Relaxed structures: Fm-3m CoSi2(111) on R-3m GeSb2Te4(0001)

4 cells of CoSi2(111) on 3 of GeSb2Te4(0001), with [1-10] along [10-10]; the film is strained by −1.7% and −1.7% in the plane and +1.5% along its normal. The learned potential PET-MAD placed the film on the substrate, for up to three pairs of terminations. DFT then relaxed up to 6 Å on each side of the interface, with the rest of the substrate held and the rest of the film rigid, and the same atoms of each slab alone.

The interface (16 Co, 6 Ge, 12 Sb, 32 Si and 24 Te atoms), relaxed in r2SCAN+rVV10:
90
Lattice="0 7.3783 0 -6.3898 -3.6891 0 0 0 51.2" pbc="T T F"
Te -6.388 -1.229 6.724
Te -2.128 -1.229 6.724
Te -4.258 2.46 6.724
Sb -6.384 1.232 8.423
Sb -2.124 1.232 8.423
Sb -4.254 4.921 8.423
Te -6.388 -3.687 10.434
Te -4.258 0.002 10.434
Te -2.129 3.691 10.434
Ge -2.13 -1.23 12.09
Ge -4.26 2.459 12.09
Ge 0 2.459 12.09
Te -4.26 -2.459 13.779
Te -2.13 1.23 13.779
Te 0 4.919 13.779
Sb -4.26 0 15.788
Sb 0 0 15.788
Sb -2.13 3.689 15.788
Te -2.13 -1.23 17.488
Te -4.26 2.459 17.488
Te 0 2.459 17.488
Te -4.26 -2.459 20.443
Te -2.13 1.23 20.443
Te 0 4.919 20.443
Sb -4.26 0 22.143
Sb 0 0 22.143
Sb -2.13 3.689 22.143
Te -2.13 -1.23 24.151
Te -4.26 2.459 24.151
Te 0 2.459 24.151
Ge -4.26 -2.459 25.84
Ge -2.13 1.23 25.84
Ge 0 4.919 25.84
Te -4.324 -0.053 27.532
Te -6.306 3.655 27.534
Te -2.138 3.773 27.531
Sb -2.193 -1.206 29.535
Sb -4.209 2.5 29.539
Sb -6.376 -1.293 29.551
Te -6.387 1.231 31.153
Te -4.253 4.918 31.237
Te -2.117 1.228 31.649
Si -6.261 -2.479 33.848
Si -3.193 -0.696 33.845
Si -3.183 3.132 33.844
Si -6.341 1.216 33.854
Co -2.079 1.218 34.306
Co -5.281 -0.628 34.536
Co -5.27 3.059 34.534
Co -2.081 4.914 34.533
Si -4.191 1.215 35.284
Si -1.028 3.051 35.283
Si -1.021 6.768 35.284
Si -4.211 4.908 35.363
Si -2.078 1.218 36.739
Si -5.276 -0.624 36.822
Si -5.274 3.06 36.82
Si -2.077 4.909 36.821
Co -4.19 1.215 37.575
Co -1.026 3.047 37.575
Co -4.209 4.907 37.624
Co -1.021 6.768 37.575
Si -6.345 -2.472 38.409
Si -3.14 -0.623 38.406
Si -6.338 1.218 38.387
Si -3.144 3.055 38.409
Si -4.212 1.21 39.894
Si -1.018 3.055 39.894
Si -4.212 4.899 39.894
Si -1.018 6.744 39.894
Co -6.344 -2.479 40.701
Co -3.149 -0.635 40.701
Co -6.344 1.21 40.701
Co -3.149 3.054 40.701
Si -5.277 -0.634 41.507
Si -2.082 1.21 41.507
Si -5.277 3.055 41.507
Si -2.082 4.899 41.507
Si -6.343 -2.482 42.996
Si -3.148 -0.637 42.996
Si -6.343 1.207 42.996
Si -3.148 3.052 42.996
Co -5.279 -0.639 43.816
Co -2.084 1.206 43.816
Co -5.279 3.05 43.816
Co -2.084 4.895 43.816
Si -4.214 1.209 44.461
Si -1.019 3.054 44.461
Si -4.214 4.898 44.461
Si -1.019 6.743 44.461

The strained slab of Fm-3m CoSi2(111) alone (16 Co and 32 Si atoms), relaxed in r2SCAN+rVV10:
48
Lattice="0 7.3783 0 -6.3898 -3.6891 0 0 0 24" pbc="T T F"
Si -6.333 -2.474 6.624
Si -3.138 -0.629 6.624
Si -6.333 1.215 6.624
Si -3.138 3.06 6.624
Co -5.266 -0.626 7.334
Co -2.071 1.219 7.334
Co -5.266 3.063 7.334
Co -2.071 4.908 7.334
Si -4.2 1.219 8.146
Si -1.006 3.063 8.146
Si -4.2 4.908 8.146
Si -1.006 6.753 8.146
Si -5.266 -0.627 9.633
Si -2.071 1.217 9.633
Si -5.266 3.062 9.633
Si -2.071 4.907 9.633
Co -4.202 1.216 10.45
Co -1.007 3.06 10.45
Co -4.202 4.905 10.45
Co -1.007 6.75 10.45
Si -6.331 -2.471 11.242
Si -3.136 -0.627 11.242
Si -6.331 1.218 11.242
Si -3.136 3.063 11.242
Si -4.201 1.216 12.745
Si -1.006 3.06 12.745
Si -4.201 4.905 12.745
Si -1.006 6.749 12.745
Co -6.332 -2.474 13.552
Co -3.138 -0.629 13.552
Co -6.332 1.215 13.552
Co -3.138 3.06 13.552
Si -5.266 -0.629 14.358
Si -2.071 1.215 14.358
Si -5.266 3.06 14.358
Si -2.071 4.904 14.358
Si -6.332 -2.477 15.847
Si -3.137 -0.632 15.847
Si -6.332 1.212 15.847
Si -3.137 3.057 15.847
Co -5.268 -0.634 16.668
Co -2.073 1.211 16.668
Co -5.268 3.055 16.668
Co -2.073 4.9 16.668
Si -4.203 1.214 17.312
Si -1.008 3.059 17.312
Si -4.203 4.903 17.312
Si -1.008 6.748 17.312
